Relaxed structures from a DFT study of interstitial H in amorphous InGaZnO4

They can include metastable forms and reference structures, such as a clean host or a free molecule. Learned potentials proposed many of the starting structures, and made any amorphous part.

A periodic cell (Ga24HIn24O96Zn24, charge +1), relaxed in HSE06:
169
Lattice="12.9342 0 0 0 12.9342 0 0 0 12.9342" pbc="T T T"
O 1.114 1.377 0.041
O 8.569 10.81 0.043
O 0.477 11.299 0.101
O 12.034 3.197 0.221
O 1.975 4.39 0.232
O 11.558 8.659 0.211
In 7.783 8.816 0.218
O 5.373 11.227 0.376
In 10.212 4.094 0.626
O 8.251 5.218 0.811
O 8.833 2.522 0.927
Zn 3.81 3.776 0.883
O 10.948 6.062 0.899
O 0.998 6.951 0.927
Zn 7.098 3.615 1.113
O 2.704 9.581 1.119
Zn 7.077 11.493 1.226
O 10.987 0.269 1.499
Zn 2.175 1.311 1.638
O 4.604 7.534 1.622
Ga 1.559 10.964 1.583
Zn 12.128 1.925 1.666
O 9.04 8.068 1.828
Ga 10.763 8.728 1.833
In 4.678 9.816 1.754
O 2.725 12.386 1.858
Zn 12.51 6.261 2.034
In 2.513 7.655 2.025
O 6.747 9.576 1.969
H 9.434 10.692 1.952
Ga 8.728 6.289 2.21
O 7.927 12.747 2.252
O 5.653 3.956 2.378
O 10.263 10.479 2.406
O 3.063 2.815 2.557
In 9.353 1.308 2.699
O 10.717 2.958 2.72
O 0.443 0.99 2.837
O 0.32 10.824 2.938
In 5.217 5.917 2.983
Zn 12.014 12.327 3.019
O 5.233 0.514 3.116
O 11.801 7.926 3.115
O 3.068 5.922 3.235
Zn 4.923 2.438 3.34
O 0.023 4.883 3.275
O 7.175 6.585 3.268
Ga 3.738 12.422 3.378
In 1.914 4.177 3.64
Zn 7.375 8.636 3.56
O 9.671 5.746 3.704
O 2.267 8.723 3.748
O 4.21 10.659 3.674
Ga 6.896 12.902 3.85
O 7.813 1.524 4.217
O 10.42 12.865 4.157
In 11.265 4.198 4.29
In 0.319 9.202 4.313
In 9.638 10.893 4.546
O 7.497 11.233 4.517
Ga 1.01 1.086 4.561
O 2.779 0.385 4.714
In 10.61 7.455 4.843
O 8.991 8.809 4.754
Zn 7.853 5.546 4.918
O 1.057 2.835 5.018
Zn 2.372 6.73 5.08
Ga 3.317 9.63 5.078
O 5.413 5.935 5.175
O 6.216 8.838 5.195
O 11.488 9.795 5.205
O 5.092 2.764 5.325
O 0.546 7.306 5.313
O 12.844 0.106 5.647
O 2.794 4.777 5.718
Ga 6.226 10.791 5.833
O 5.947 12.844 5.776
O 11.01 2.801 5.858
O 8.065 3.912 5.915
O 11.077 5.636 5.877
O 3.532 7.981 5.946
Ga 4.611 4.474 5.969
O 1.656 10.098 6.008
In 7.13 2.029 6.1
In 10.809 0.66 6.173
Ga 5.269 7.575 6.165
In 4.166 0.914 6.25
O 4.432 10.552 6.327
Zn 7.929 8.502 6.428
O 7.936 6.582 6.556
O 10.048 11.508 6.553
Zn 1.038 11.898 6.604
Ga 9.609 3.503 6.842
In 1.509 3.443 6.929
In 12.643 6.496 6.983
O 10.873 7.983 7.034
O 8.989 1.688 7.13
Ga 11.158 9.894 7.056
O 7.271 10.128 7.314
O 2.78 12.536 7.448
O 3.314 2.431 7.557
O 5.377 4.601 7.661
Zn 9.65 6.541 7.692
Ga 1.287 9.357 7.723
O 5.879 1.642 7.913
O 0.574 4.91 7.949
O 12.776 10.656 7.86
Zn 8.716 11.266 7.934
O 0.69 1.847 8.018
O 5.635 7.686 7.995
Ga 3.743 11.039 7.97
O 9.766 4.662 8.296
O 0.663 7.79 8.275
In 6.893 6.04 8.441
O 11.032 0.502 8.501
Ga 4.836 3.057 8.478
Zn 2.227 0.987 8.723
O 2.686 9.803 8.806
O 10.263 10.203 8.785
O 8.396 7.518 8.886
O 5.233 11.321 8.94
Zn 6.12 0.08 8.997
Zn 9.181 1.195 9.036
In 6.189 9.367 9.148
O 8.017 12.574 9.124
Ga 12.344 1.621 9.284
In 11.688 11.622 9.482
Zn 0.396 4.468 9.8
O 11.768 3.225 9.916
Ga 10.075 4.01 10.027
Zn 0.133 7.554 10.094
In 9.526 8.694 10.103
O 0.07 0.114 10.245
O 8.925 2.629 10.233
O 4.495 3.269 10.22
O 6.995 5.247 10.309
O 2.983 0.735 10.415
O 7.76 9.853 10.423
O 11.212 7.531 10.487
O 1.467 3.112 10.765
O 4.912 9.485 10.879
O 0.57 5.928 11.038
O 0.788 9.15 11.004
In 2.836 9.196 10.965
Ga 3.133 2.42 11.106
In 7.916 11.77 11.088
O 5.964 12.695 11.148
Zn 5.82 4.168 11.34
O 11.213 10.872 11.399
O 9.986 5.069 11.533
Ga 4.793 11.251 11.54
O 9.266 0.252 11.648
O 2.971 11.215 11.577
In 1.537 12.705 11.705
Zn 7.945 6.076 11.767
Zn 8.476 2.003 11.993
O 3.163 7.261 11.964
O 9.098 7.705 11.964
Ga 10.768 6.84 12.144
Ga 12.573 9.849 12.215
Zn 5.443 1.227 12.287
O 6.651 2.676 12.353
Ga 1.734 6.07 12.408
O 6.494 7.439 12.364
Ga 0.76 3.143 12.476
Ga 4.833 6.882 12.733
O 3.825 2.066 12.787
O 4.88 5.067 12.826
In 10.399 12.06 12.908

A periodic cell (Ga24HIn24O96Zn24, charge +1), relaxed in r2SCAN:
169
Lattice="12.9342 0 0 0 12.9342 0 0 0 12.9342" pbc="T T T"
O 1.074 1.406 0.064
O 11.98 3.147 0.091
O 0.453 11.31 0.125
O 11.556 8.638 0.24
O 1.948 4.4 0.263
In 7.721 8.674 0.262
In 10.164 11.812 0.332
O 5.369 11.293 0.447
In 10.274 4.14 0.607
Zn 3.795 3.779 0.899
O 10.954 6.096 0.921
O 0.987 6.997 0.894
O 8.395 4.96 1.048
O 8.498 2.188 1.133
Zn 6.998 3.63 1.14
O 2.705 9.572 1.08
H 8.012 1.32 1.208
Zn 7.123 11.397 1.314
O 10.966 0.327 1.531
Zn 12.162 1.861 1.528
Zn 2.161 1.317 1.648
O 4.639 7.524 1.565
Ga 1.584 10.971 1.563
In 4.657 9.836 1.768
O 2.752 12.401 1.808
O 9.051 8.046 1.86
Ga 10.736 8.869 1.871
Zn 12.506 6.376 2.045
In 2.534 7.647 1.997
O 6.708 9.514 1.981
O 7.905 12.834 2.176
Ga 8.834 6.249 2.251
O 10.399 10.631 2.276
O 5.563 3.969 2.375
O 3.039 2.812 2.556
O 10.706 3.05 2.579
O 0.428 0.988 2.807
In 9.502 1.315 2.908
Zn 11.998 12.234 2.918
In 5.233 5.95 2.984
O 0.438 10.87 2.993
O 5.223 0.549 3.107
O 11.802 7.976 3.109
O 0.028 4.948 3.23
O 3.078 5.939 3.225
O 7.223 6.548 3.266
Zn 4.871 2.449 3.351
Ga 3.721 12.45 3.362
Zn 7.409 8.592 3.527
In 1.896 4.193 3.619
O 4.195 10.69 3.688
Ga 6.892 0.002 3.81
O 9.725 5.768 3.792
O 2.301 8.697 3.75
O 10.482 12.859 4.191
O 7.853 1.518 4.266
In 11.302 4.226 4.255
In 0.338 9.22 4.305
In 9.656 10.88 4.396
O 7.484 11.248 4.429
Ga 0.963 1.087 4.539
O 2.757 0.418 4.694
O 9.015 8.818 4.691
Zn 7.881 5.581 4.946
In 10.67 7.474 4.888
O 0.973 2.856 4.985
Zn 2.354 6.754 5.053
O 6.208 8.842 5.141
Ga 3.31 9.642 5.088
O 5.441 5.953 5.185
O 11.494 9.79 5.202
O 5.088 2.768 5.318
O 0.521 7.316 5.311
O 12.841 0.123 5.681
O 10.937 2.773 5.738
O 2.774 4.779 5.676
Ga 6.224 10.826 5.783
O 5.949 12.852 5.758
Ga 4.589 4.484 5.932
O 11.117 5.612 5.934
O 8.014 3.976 6.007
O 3.507 7.984 5.976
O 1.655 10.11 6.018
In 7.12 2.039 6.132
Ga 5.255 7.609 6.149
In 10.808 0.621 6.219
In 4.152 0.911 6.248
Zn 7.933 8.567 6.33
O 4.441 10.545 6.332
O 9.99 11.488 6.502
O 8.046 6.67 6.578
Zn 1.026 11.912 6.623
Ga 9.628 3.523 6.817
In 1.496 3.429 6.903
In 12.669 6.505 7.022
Ga 11.143 9.943 7.042
O 8.999 1.709 7.143
O 10.859 8.01 7.078
O 7.266 10.139 7.262
O 2.768 12.551 7.444
O 3.299 2.43 7.561
O 5.322 4.608 7.629
Ga 1.278 9.388 7.749
Zn 9.712 6.538 7.78
O 5.875 1.65 7.925
O 12.769 10.682 7.878
Zn 8.684 11.286 7.928
O 0.675 1.831 8.003
O 0.632 4.917 7.963
O 5.696 7.687 7.964
Ga 3.737 11.063 7.967
O 9.816 4.628 8.302
In 6.905 5.965 8.304
O 0.704 7.798 8.303
O 11.025 0.489 8.517
Ga 4.82 3.068 8.481
Zn 2.214 0.993 8.739
O 2.694 9.826 8.828
O 10.258 10.241 8.768
O 5.237 11.356 8.916
Zn 6.114 0.113 9.044
Zn 9.187 1.212 9.024
In 6.121 9.399 9.12
O 8.027 12.607 9.144
O 8.49 7.197 9.205
Ga 12.344 1.613 9.291
In 11.664 11.612 9.576
Zn 0.427 4.479 9.796
O 11.813 3.234 9.922
Ga 10.122 4.011 10.047
O 6.973 5.079 10.141
Zn 0.161 7.579 10.119
In 9.571 8.755 10.105
O 4.515 3.255 10.232
O 7.787 9.874 10.232
O 0.079 0.115 10.252
O 9.022 2.584 10.295
O 2.98 0.722 10.423
O 11.246 7.574 10.508
O 1.499 3.124 10.755
O 4.92 9.522 10.92
O 0.559 5.931 11.043
O 0.756 9.221 10.998
In 2.821 9.226 11.008
Ga 3.155 2.409 11.111
Zn 8.05 6.292 11.136
In 7.915 11.737 11.093
O 5.95 12.713 11.147
Zn 5.845 4.186 11.343
O 9.966 5.114 11.516
O 11.089 10.856 11.482
O 2.969 11.236 11.641
Ga 4.793 11.281 11.617
In 1.52 12.715 11.738
O 9.168 0.174 11.931
O 3.162 7.257 11.941
Zn 8.444 1.949 11.976
O 9.115 7.74 11.964
Ga 10.797 6.934 12.195
O 6.512 7.342 12.2
Ga 12.515 9.877 12.228
Zn 5.443 1.228 12.302
O 6.664 2.689 12.345
Ga 0.755 3.168 12.446
Ga 1.732 6.075 12.407
Ga 4.848 6.856 12.676
O 3.821 2.059 12.809
O 4.867 5.038 12.806
O 8.378 10.657 12.902

A periodic cell (Ga24HIn24O96Zn24, charge +1), relaxed in HSE06:
169
Lattice="12.9342 0 0 0 12.9342 0 0 0 12.9342" pbc="T T T"
O 1.089 1.41 0.053
O 11.98 3.143 0.095
O 0.485 11.31 0.128
O 1.933 4.413 0.251
In 7.733 8.658 0.272
O 11.555 8.675 0.252
In 10.148 11.807 0.33
O 5.369 11.271 0.463
In 10.304 4.179 0.588
Zn 3.773 3.78 0.882
O 11.015 6.102 0.88
O 1.016 6.995 0.908
O 8.474 2.168 1.145
Zn 7.012 3.63 1.14
O 8.428 4.951 1.068
O 2.723 9.576 1.115
H 7.989 1.308 1.221
Zn 7.134 11.376 1.312
O 10.948 0.311 1.532
Zn 12.126 1.864 1.54
O 4.635 7.513 1.584
Ga 1.594 10.97 1.574
Zn 2.133 1.317 1.663
O 9.063 8.015 1.847
In 4.67 9.826 1.783
O 2.741 12.409 1.831
Ga 10.732 8.87 1.886
In 2.544 7.653 2.01
O 6.713 9.494 1.982
Zn 12.528 6.374 2.055
O 7.887 12.823 2.185
Ga 8.804 6.24 2.282
O 10.372 10.623 2.285
O 5.568 3.977 2.373
O 3.023 2.826 2.555
O 10.685 3.049 2.577
O 0.41 0.998 2.817
In 9.486 1.306 2.902
Zn 11.989 12.231 2.919
In 5.218 5.938 2.991
O 0.426 10.856 2.985
O 5.218 0.55 3.128
O 11.796 7.973 3.117
O 0.018 4.933 3.247
O 3.07 5.936 3.231
Zn 4.86 2.457 3.345
O 7.204 6.539 3.277
Ga 3.724 12.447 3.367
Zn 7.398 8.585 3.54
In 1.89 4.196 3.632
O 4.186 10.685 3.682
O 9.715 5.771 3.806
O 2.289 8.696 3.756
Ga 6.889 12.932 3.815
In 11.277 4.23 4.249
O 10.465 12.855 4.193
O 7.853 1.503 4.272
In 0.333 9.219 4.305
In 9.651 10.879 4.408
Ga 0.962 1.093 4.541
O 7.482 11.254 4.45
O 2.755 0.419 4.691
O 9.018 8.817 4.686
In 10.671 7.483 4.89
O 1.006 2.851 4.998
Zn 7.87 5.57 4.966
Zn 2.36 6.758 5.059
Ga 3.304 9.641 5.085
O 5.424 5.957 5.184
O 6.213 8.839 5.154
O 11.497 9.788 5.203
O 5.087 2.774 5.317
O 0.527 7.323 5.312
O 12.837 0.137 5.682
O 10.93 2.773 5.72
O 2.777 4.778 5.68
Ga 6.225 10.829 5.796
O 5.936 12.856 5.77
Ga 4.588 4.485 5.936
O 11.123 5.633 5.924
O 8.021 3.948 5.996
O 3.514 7.99 5.97
O 1.653 10.111 6.017
In 7.121 2.029 6.126
In 10.806 0.615 6.208
In 4.148 0.919 6.227
Ga 5.256 7.611 6.153
Zn 7.936 8.563 6.325
O 4.44 10.543 6.319
O 9.998 11.479 6.507
O 8.009 6.66 6.595
Zn 1.015 11.91 6.617
Ga 9.624 3.493 6.813
In 1.511 3.43 6.907
In 12.678 6.504 7.005
Ga 11.144 9.938 7.044
O 9.007 1.684 7.126
O 10.833 8.013 7.067
O 7.27 10.139 7.259
O 2.769 12.553 7.425
O 3.317 2.425 7.545
O 5.318 4.618 7.63
Zn 9.703 6.496 7.746
Ga 1.272 9.393 7.744
O 5.905 1.666 7.923
O 0.642 4.924 7.942
O 12.765 10.684 7.877
Ga 3.728 11.065 7.945
Zn 8.694 11.269 7.941
O 0.692 1.851 8.015
O 5.69 7.713 7.971
O 9.836 4.592 8.29
In 6.874 5.997 8.332
O 0.667 7.815 8.287
O 11.041 0.491 8.514
Ga 4.835 3.068 8.468
Zn 2.227 0.987 8.725
O 2.69 9.832 8.815
O 10.275 10.237 8.784
O 5.234 11.364 8.873
Zn 6.128 0.108 9.028
Zn 9.194 1.2 9.013
In 6.109 9.429 9.112
O 8.516 7.16 9.198
O 8.034 12.597 9.154
Ga 12.357 1.614 9.29
In 11.666 11.619 9.574
Zn 0.449 4.484 9.783
O 11.829 3.235 9.922
Ga 10.135 3.994 10.043
O 6.94 5.107 10.147
Zn 0.165 7.595 10.116
In 9.558 8.728 10.073
O 0.083 0.111 10.245
O 4.513 3.232 10.214
O 7.796 9.877 10.191
O 9.054 2.56 10.299
O 2.962 0.723 10.422
O 11.254 7.614 10.531
O 1.502 3.131 10.761
O 4.915 9.547 10.899
O 0.604 5.95 11.014
O 0.771 9.222 11.015
In 2.827 9.241 10.996
Ga 3.148 2.406 11.102
Zn 8.089 6.257 11.142
In 7.902 11.718 11.089
O 5.946 12.693 11.152
Zn 5.816 4.189 11.337
O 9.947 5.105 11.502
O 11.124 10.907 11.499
O 2.966 11.24 11.643
Ga 4.785 11.281 11.644
In 1.516 12.718 11.734
O 3.172 7.281 11.945
O 9.123 0.148 11.955
Zn 8.447 1.941 11.978
O 9.115 7.752 11.951
Ga 10.81 7.002 12.214
O 6.514 7.347 12.229
Ga 12.527 9.898 12.231
Zn 5.456 1.249 12.274
O 6.674 2.706 12.334
Ga 0.755 3.167 12.447
Ga 1.742 6.091 12.401
Ga 4.849 6.862 12.686
O 3.833 2.072 12.786
O 4.847 5.049 12.801
O 8.375 10.635 12.89

A periodic cell (Ga24HIn24O96Zn24, charge +1), relaxed in r2SCAN:
169
Lattice="12.9342 0 0 0 12.9342 0 0 0 12.9342" pbc="T T T"
O 1.132 1.393 0.033
O 0.429 11.283 0.112
O 12.069 3.241 0.228
O 11.568 8.598 0.235
In 7.746 8.733 0.238
O 1.997 4.392 0.275
In 10.261 11.823 0.268
O 5.354 11.377 0.516
In 10.221 4.085 0.628
O 8.244 5.245 0.794
Zn 3.841 3.767 0.865
O 0.969 6.957 0.923
O 8.818 2.546 0.971
O 10.859 6.08 0.982
Zn 7.112 3.644 1.105
O 2.695 9.558 1.105
Zn 7.169 11.383 1.34
O 10.97 0.36 1.49
Zn 2.156 1.31 1.646
Zn 12.139 1.938 1.649
O 4.615 7.521 1.588
Ga 1.558 10.957 1.55
In 4.656 9.825 1.767
O 2.742 12.382 1.827
O 9.06 8.136 1.871
Ga 10.764 8.903 1.862
H 5.298 0.369 2.027
In 2.516 7.623 2.019
O 6.704 9.525 1.983
Zn 12.464 6.336 2.054
Ga 8.876 6.311 2.156
O 7.748 12.898 2.208
O 5.637 3.968 2.334
O 10.451 10.67 2.259
O 3.066 2.807 2.547
In 9.359 1.333 2.697
O 10.739 2.996 2.721
O 0.452 0.985 2.806
Zn 11.956 12.254 2.914
O 5.14 0.524 2.975
In 5.264 5.949 2.974
O 0.445 10.898 3.008
O 11.817 7.993 3.1
O 3.096 5.912 3.236
O 7.251 6.565 3.228
O 0.024 4.958 3.284
Zn 4.863 2.555 3.377
Ga 3.589 12.357 3.437
Zn 7.442 8.595 3.533
In 1.896 4.188 3.604
O 9.745 5.778 3.71
O 4.196 10.658 3.714
O 2.296 8.682 3.768
Ga 6.944 12.894 3.919
O 10.396 12.914 4.137
O 7.782 1.558 4.246
In 11.296 4.206 4.309
In 0.341 9.225 4.309
In 9.693 10.888 4.401
Ga 0.942 1.09 4.548
O 7.532 11.198 4.459
O 2.761 0.443 4.712
O 9.03 8.818 4.73
In 10.672 7.469 4.849
Zn 7.925 5.6 4.874
O 1.004 2.852 4.986
Zn 2.347 6.721 5.071
O 6.211 8.818 5.14
Ga 3.306 9.58 5.127
O 5.447 5.928 5.17
O 11.515 9.845 5.191
O 5.092 2.768 5.31
O 0.511 7.295 5.302
O 5.823 12.755 5.548
O 12.824 0.1 5.66
O 2.786 4.769 5.715
Ga 6.206 10.733 5.755
O 11.056 2.795 5.886
O 8.143 3.989 5.892
Ga 4.601 4.496 5.967
O 11.05 5.616 5.955
O 3.531 7.923 5.98
O 1.654 10.085 6.042
In 7.147 2.164 6.107
In 10.78 0.647 6.173
Ga 5.293 7.568 6.166
In 4.162 0.901 6.282
Zn 7.974 8.536 6.406
O 4.432 10.485 6.354
O 7.973 6.625 6.524
O 10.005 11.513 6.498
Zn 1.006 11.896 6.626
In 1.48 3.433 6.913
Ga 9.674 3.555 6.852
In 12.652 6.509 7.019
O 10.909 8.021 7.025
Ga 11.145 9.95 7.035
O 8.973 1.751 7.148
O 7.258 10.133 7.265
O 2.774 12.532 7.439
O 3.295 2.435 7.566
O 5.433 4.545 7.638
Zn 9.699 6.557 7.676
O 5.836 1.564 7.82
Ga 1.263 9.384 7.782
O 12.765 10.683 7.887
Zn 8.689 11.279 7.903
O 0.672 1.822 8.001
O 0.582 4.907 7.97
O 5.656 7.665 8
Ga 3.736 11.035 7.976
O 9.748 4.675 8.338
O 0.71 7.779 8.312
In 6.964 6.029 8.417
O 11.002 0.493 8.502
Ga 4.84 3.022 8.463
Zn 2.197 0.975 8.733
O 10.241 10.225 8.76
O 8.457 7.488 8.893
O 2.679 9.829 8.856
O 5.247 11.323 8.902
Zn 6.126 0.069 9.02
Zn 9.176 1.226 9.031
In 6.167 9.376 9.143
O 8.03 12.599 9.121
Ga 12.319 1.607 9.271
In 11.624 11.618 9.562
Zn 0.399 4.464 9.813
O 11.786 3.221 9.921
Ga 10.086 4.006 10.062
Zn 0.154 7.543 10.12
In 9.545 8.713 10.118
O 0.058 0.108 10.24
O 4.594 3.143 10.229
O 8.979 2.586 10.31
O 7.066 5.189 10.273
O 7.775 9.865 10.336
O 2.974 0.7 10.408
O 11.239 7.556 10.52
O 1.526 3.141 10.765
O 0.78 9.175 10.999
In 2.84 9.225 11.021
O 4.933 9.54 10.958
Ga 3.162 2.38 11.112
O 0.544 5.908 11.07
In 7.944 11.759 11.088
O 5.964 12.69 11.129
Zn 5.88 4.158 11.318
O 11.109 10.806 11.458
O 10.024 5.081 11.556
Zn 7.992 6.037 11.737
O 2.972 11.232 11.686
Ga 4.799 11.29 11.665
In 1.505 12.695 11.716
O 9.283 0.16 11.835
O 3.148 7.257 11.964
O 9.097 7.689 11.971
Zn 8.534 1.916 12.065
Zn 5.499 1.265 12.2
Ga 10.789 6.892 12.201
Ga 12.525 9.825 12.206
O 6.711 2.687 12.345
O 6.485 7.39 12.277
Ga 1.729 6.061 12.425
Ga 0.787 3.161 12.47
Ga 4.83 6.856 12.699
O 3.869 2.036 12.798
O 4.875 5.036 12.757
O 8.419 10.711 12.928

A periodic cell (Ga24HIn24O96Zn24, charge +1), relaxed in HSE06:
169
Lattice="12.9342 0 0 0 12.9342 0 0 0 12.9342" pbc="T T T"
O 1.151 1.395 0.022
O 0.457 11.277 0.114
O 12.067 3.233 0.234
O 11.567 8.618 0.247
O 1.984 4.403 0.263
In 7.754 8.72 0.266
In 10.237 11.818 0.265
O 5.347 11.362 0.53
In 10.224 4.096 0.606
Zn 3.819 3.769 0.849
O 8.258 5.249 0.8
O 0.994 6.951 0.937
O 8.835 2.558 0.967
O 10.882 6.071 0.963
Zn 7.117 3.653 1.095
O 2.715 9.56 1.136
Zn 7.171 11.38 1.334
O 10.947 0.344 1.492
O 4.613 7.51 1.605
Ga 1.568 10.953 1.56
Zn 2.132 1.304 1.66
Zn 12.105 1.935 1.662
In 4.666 9.82 1.784
O 9.068 8.116 1.869
Ga 10.764 8.903 1.872
O 2.733 12.384 1.851
H 5.305 0.368 2.04
In 2.525 7.627 2.032
O 6.706 9.52 1.992
Zn 12.474 6.33 2.054
Ga 8.857 6.302 2.175
O 7.737 12.895 2.221
O 5.64 3.979 2.335
O 10.428 10.662 2.261
O 3.05 2.819 2.547
In 9.349 1.329 2.694
O 10.721 2.984 2.739
O 0.437 0.991 2.814
Zn 11.944 12.243 2.908
O 5.139 0.527 2.98
In 5.257 5.941 2.983
O 0.431 10.877 2.996
O 11.809 7.987 3.11
O 3.091 5.909 3.241
O 7.239 6.557 3.237
O 0.018 4.943 3.293
Zn 4.851 2.565 3.368
Ga 3.599 12.357 3.444
Zn 7.439 8.587 3.542
In 1.891 4.193 3.613
O 9.735 5.775 3.719
O 4.187 10.654 3.712
O 2.288 8.681 3.773
Ga 6.947 12.891 3.932
O 10.385 12.903 4.143
O 7.784 1.549 4.256
In 11.283 4.206 4.306
In 0.336 9.22 4.308
In 9.694 10.886 4.414
Ga 0.944 1.096 4.549
O 7.538 11.204 4.48
O 2.764 0.447 4.708
O 9.039 8.816 4.725
In 10.671 7.47 4.847
Zn 7.924 5.596 4.891
O 1.03 2.85 4.994
Zn 2.357 6.721 5.076
Ga 3.3 9.577 5.126
O 5.433 5.933 5.171
O 6.219 8.816 5.15
O 11.523 9.852 5.191
O 5.096 2.776 5.307
O 0.522 7.302 5.305
O 5.805 12.749 5.542
O 12.827 0.118 5.666
O 2.789 4.766 5.716
Ga 6.208 10.732 5.762
O 11.043 2.789 5.869
O 8.144 3.978 5.906
O 11.065 5.631 5.938
Ga 4.599 4.498 5.97
O 3.54 7.927 5.977
O 1.654 10.083 6.044
In 7.151 2.167 6.102
In 10.78 0.64 6.162
Ga 5.295 7.572 6.17
In 4.163 0.912 6.266
O 4.433 10.477 6.345
Zn 7.976 8.536 6.395
O 7.95 6.623 6.54
O 10.013 11.505 6.507
Zn 0.997 11.89 6.616
In 1.488 3.434 6.913
Ga 9.673 3.526 6.856
In 12.661 6.512 7.003
O 10.897 8.021 7.007
Ga 11.15 9.945 7.034
O 8.976 1.732 7.136
O 7.263 10.133 7.263
O 2.776 12.536 7.419
O 3.304 2.433 7.549
O 5.419 4.557 7.642
Zn 9.7 6.522 7.655
O 5.846 1.573 7.803
Ga 1.258 9.386 7.781
O 0.595 4.915 7.948
O 12.764 10.684 7.886
Zn 8.7 11.26 7.922
O 0.684 1.845 8.016
O 5.665 7.689 8.004
Ga 3.725 11.037 7.954
O 9.789 4.643 8.329
O 0.674 7.794 8.303
Ga 4.843 3.022 8.449
In 6.945 6.054 8.434
O 11.015 0.493 8.505
Zn 2.207 0.968 8.719
O 2.677 9.833 8.845
O 10.262 10.216 8.773
O 8.493 7.426 8.91
O 5.24 11.334 8.862
Zn 6.136 0.066 9.002
Zn 9.184 1.217 9.024
In 6.146 9.41 9.132
O 8.034 12.596 9.128
Ga 12.33 1.606 9.275
In 11.629 11.619 9.56
Zn 0.427 4.466 9.797
O 11.808 3.22 9.929
Ga 10.111 3.998 10.061
Zn 0.15 7.559 10.125
In 9.537 8.694 10.101
O 0.061 0.1 10.235
O 4.593 3.114 10.213
O 9.014 2.576 10.31
O 7.029 5.21 10.276
O 7.789 9.877 10.273
O 2.951 0.698 10.408
O 11.241 7.586 10.551
O 1.531 3.148 10.775
O 4.926 9.565 10.934
O 0.586 5.922 11.043
O 0.79 9.179 11.014
In 2.842 9.238 11.011
Ga 3.154 2.372 11.106
In 7.928 11.743 11.082
O 5.958 12.673 11.133
Zn 5.852 4.156 11.31
O 10.018 5.085 11.546
O 11.135 10.848 11.474
Zn 7.99 6.05 11.723
O 2.967 11.235 11.687
Ga 4.789 11.292 11.687
In 1.497 12.694 11.715
O 9.233 0.139 11.861
O 3.157 7.279 11.968
O 9.088 7.703 11.968
Zn 8.539 1.92 12.062
Zn 5.509 1.279 12.178
Ga 10.776 6.914 12.213
Ga 12.53 9.836 12.212
O 6.718 2.697 12.338
O 6.481 7.407 12.305
Ga 1.738 6.074 12.418
Ga 0.784 3.16 12.473
Ga 4.829 6.861 12.71
O 3.881 2.047 12.778
O 4.862 5.046 12.752
O 8.403 10.691 12.914
